Relaxed point defects in Mg2GaSbN4 (Pmn21)

Each is one defect in a periodic cell, named by the atoms that it adds and removes. Nearby atoms may have rearranged, and its site needn't be the most stable one. Unless it was free, the lattice is the bulk crystal's, which may come from another functional.

One interstitial Mg atom (Ga8Mg17N32Sb8), loosely relaxed in r2SCAN:
65
Lattice="6.5499 5.8716 -5.3396 6.5499 -5.8716 -5.3396 -6.5499 5.8716 -5.3396" pbc="T T T"
Mg 4.885 4.883 -13.349
N 4.935 6.898 -12.806
N 6.523 3.795 -12.7
N 3.232 3.791 -12.616
Mg 1.643 2.875 -11.552
Mg 8.188 0.97 -10.683
Mg 11.499 1.007 -10.665
Sb 6.583 3.853 -10.699
Mg 1.657 6.812 -10.686
Mg 4.95 6.87 -10.706
Mg 4.909 0.972 -10.647
Ga 3.498 4.03 -10.59
Sb -0.237 4.147 -10.478
Mg 1.632 0.738 -10.421
N 1.767 4.802 -10.168
N 0.065 2.108 -10.065
N 3.234 2.089 -10.078
N 6.55 2.004 -9.981
N 9.827 2.051 -10.033
N 5.033 4.92 -10.043
N -0.022 7.822 -9.987
N 3.301 7.878 -10.027
Ga 0.001 1.989 -8.086
Mg 1.653 4.897 -8.065
Mg 1.637 -1.033 -7.954
Mg 4.939 -1.007 -8
Mg 8.175 -0.915 -8.032
Sb 3.276 2.015 -8.046
Ga 6.561 1.987 -8.033
Sb 9.82 2.016 -8.031
Mg 4.944 4.912 -7.96
Ga 0.024 7.821 -8.031
Sb 3.278 7.848 -8.029
Mg -1.698 4.915 -7.916
N 1.617 1.003 -7.513
N 4.93 1.016 -7.482
N 8.174 1.04 -7.433
N -0.004 3.828 -7.406
N -1.571 6.89 -7.384
N 1.631 6.876 -7.431
N 4.927 6.889 -7.41
N 3.291 -2.038 -7.303
N 6.561 3.817 -7.342
N -3.306 3.851 -7.271
N 3.281 3.872 -7.345
N 6.591 -2.063 -7.242
Ga 3.172 -1.989 -5.356
Mg 1.633 0.97 -5.391
Mg 4.87 1.001 -5.4
Sb 0.013 3.877 -5.384
Ga 3.27 3.936 -5.388
Ga -3.263 3.831 -5.332
Sb 6.537 3.809 -5.342
N 3.258 2.09 -4.775
N -1.653 4.83 -4.759
N 1.653 4.861 -4.765
N 4.906 4.852 -4.764
N 1.62 -0.998 -4.746
N 0.024 2.026 -4.653
N -4.897 4.691 -4.675
N 4.537 -0.874 -4.635
Sb 3.372 1.936 -2.787
Ga -0.066 1.976 -2.716
Mg 1.638 -0.939 -2.641
N 1.645 1.096 -1.974

One interstitial Mg atom (Ga8Mg17N32Sb8, charge +1, atomic moments summing to 0.7 μB), loosely relaxed in r2SCAN:
65
Lattice="6.5499 5.8716 -5.3396 6.5499 -5.8716 -5.3396 -6.5499 5.8716 -5.3396" pbc="T T T"
Mg 4.888 4.888 -13.343
N 4.932 6.9 -12.803
N 6.522 3.801 -12.69
N 3.226 3.799 -12.61
Mg 1.663 2.841 -11.583
Mg 4.909 0.983 -10.651
Mg 8.189 0.98 -10.678
Mg 11.489 0.993 -10.663
Sb 6.578 3.861 -10.694
Mg 1.647 6.83 -10.681
Mg 4.945 6.875 -10.704
Ga 3.464 4.035 -10.585
Mg 1.64 0.728 -10.42
N 1.68 4.808 -10.151
N 0.065 2.09 -10.059
N 3.22 2.099 -10.081
N 6.548 2.015 -9.978
N 9.834 2.06 -10.028
N 5.008 4.92 -10.043
N -0.025 7.826 -9.981
N 3.297 7.879 -10.022
Ga 0 1.983 -8.07
Mg 4.936 -0.999 -8.015
Mg 8.179 -0.908 -8.04
Sb 3.272 2.018 -8.048
Ga 6.56 1.992 -8.032
Sb 9.821 2.021 -8.029
Mg 1.643 4.904 -8.035
Mg 4.94 4.912 -7.954
Ga 0.029 7.83 -8.027
Sb 3.28 7.857 -8.025
Mg 1.64 -1.034 -7.948
Mg -1.687 4.912 -7.906
N 1.62 1.004 -7.51
N 4.925 1.019 -7.486
N 8.176 1.043 -7.43
N -0.004 3.822 -7.4
N -1.575 6.892 -7.392
N 1.635 6.886 -7.427
N 4.928 6.893 -7.408
N 3.302 -2.031 -7.296
N 6.559 3.819 -7.339
N -3.304 3.857 -7.277
N 3.277 3.871 -7.346
N 6.597 -2.068 -7.245
Ga 3.189 -1.985 -5.352
Mg 1.628 0.975 -5.391
Mg 4.881 1.008 -5.405
Sb 0.009 3.879 -5.386
Ga 3.27 3.932 -5.39
Ga -3.266 3.832 -5.337
Sb 6.533 3.808 -5.342
Sb 6.326 -1.802 -5.182
N 3.262 2.079 -4.768
N -1.652 4.835 -4.769
N 4.903 4.844 -4.759
N 1.651 4.86 -4.771
N 1.629 -0.995 -4.747
N 4.643 -0.897 -4.65
N 0.021 2.029 -4.656
N -4.901 4.686 -4.672
Sb 3.383 1.946 -2.791
Ga -0.067 1.962 -2.729
Mg 1.633 -0.944 -2.639
N 1.658 1.093 -1.995
